Relaxed point defects in NaSr2Mg2F5O2 (I4/mmm)

Each is one defect in a periodic cell, named by the atoms that it adds and removes. Nearby atoms may have rearranged, and its site needn't be the most stable one. Unless it was free, the lattice is the bulk crystal's, which may come from another functional.

One F vacancy (F44Mg18Na9O18Sr18, net moment 1 μB), relaxed in r2SCAN+rVV10:
107
Lattice="11.5498 0 0 0 11.5498 0 -17.3246 -17.3246 10.2624" pbc="T T T"
Na 3.802 0.104 0.031
Na 7.748 0.104 0.031
F 1.971 1.925 0.013
F 5.775 1.925 0.021
F 9.579 1.925 0.013
Na 3.802 3.746 0.031
Na 7.748 3.746 0.031
F 5.775 5.992 0.008
F 5.775 9.408 0.008
F 3.845 -1.686 1.817
F 7.705 -1.686 1.817
F 5.775 0.029 1.816
F 5.775 3.82 1.816
F 3.845 5.536 1.817
F 7.705 5.536 1.817
F -2.347 7.7 1.769
F 2.347 7.7 1.769
F 0 -2.313 1.904
F -1.705 -0.027 1.89
F 1.705 -0.027 1.89
F 3.782 1.925 1.905
F 7.768 1.925 1.905
F -1.705 3.877 1.89
F 1.705 3.877 1.89
F 0 6.163 1.904
Mg -1.927 -1.965 1.965
Mg 1.927 -1.965 1.965
Mg 5.775 -1.892 1.972
Mg -1.779 1.925 1.982
Mg 1.779 1.925 1.982
Mg 5.775 1.925 1.985
Mg 5.775 5.742 1.972
Mg -1.927 5.815 1.965
Mg 1.927 5.815 1.965
F 5.775 7.7 1.993
Sr -3.856 -3.85 3.876
Sr 0 -3.85 3.935
Sr 3.856 -3.85 3.876
Sr -3.834 0.011 3.85
Sr 0 -0.038 3.904
Sr 3.834 0.011 3.85
Sr -3.834 3.839 3.85
Sr 3.834 3.839 3.85
Sr 0 3.888 3.904
O -5.775 -5.82 3.985
O -1.943 -5.729 3.988
O 1.943 -5.729 3.988
O -1.943 -1.971 3.988
O 1.943 -1.971 3.988
O -5.775 -1.88 3.985
O -5.775 1.925 3.982
O -1.865 1.925 3.999
O 1.865 1.925 3.999
O -7.744 -7.726 6.256
O -3.806 -7.726 6.256
O 0 -7.596 6.29
O -7.665 -3.85 6.271
O -3.885 -3.85 6.271
O 0 -3.85 6.315
O 0 -0.104 6.29
O -7.744 0.027 6.256
O -3.806 0.027 6.256
Sr -9.616 -9.625 6.397
Sr -5.775 -9.625 6.369
Sr -1.934 -9.625 6.397
Sr -9.625 -5.776 6.407
Sr -5.775 -5.754 6.375
Sr -1.925 -5.776 6.407
Sr -9.625 -1.924 6.407
Sr -5.775 -1.946 6.375
Sr -1.925 -1.924 6.407
F -11.55 -9.625 8.216
F -5.775 -11.819 8.296
Mg -11.55 -11.538 8.298
Mg -7.687 -11.546 8.276
Mg -3.863 -11.546 8.276
Mg -11.55 -7.712 8.298
Mg -7.687 -7.704 8.276
Mg -3.863 -7.704 8.276
F -5.775 -7.43 8.296
Mg -11.55 -3.85 8.315
Mg -7.705 -3.85 8.29
Mg -3.845 -3.85 8.29
F -7.853 -13.475 8.381
F -3.697 -13.475 8.381
F -13.494 -11.39 8.442
F -9.605 -11.39 8.442
F -7.411 -9.625 8.41
F -4.138 -9.625 8.41
F -13.494 -7.859 8.442
F -9.605 -7.859 8.442
F -7.853 -5.775 8.381
F -3.697 -5.775 8.381
F -13.461 -3.85 8.394
F -9.639 -3.85 8.394
F -5.775 -3.85 8.406
F -11.55 -13.45 8.503
F -11.55 -5.799 8.503
Na -5.775 -13.293 10.239
Na -13.338 -9.625 10.242
Na -9.761 -9.625 10.242
Na -5.775 -5.957 10.239
F -15.539 -11.585 10.253
F -7.56 -11.585 10.253
Na -5.775 -9.625 10.253
F -15.539 -7.664 10.253
F -7.56 -7.664 10.253
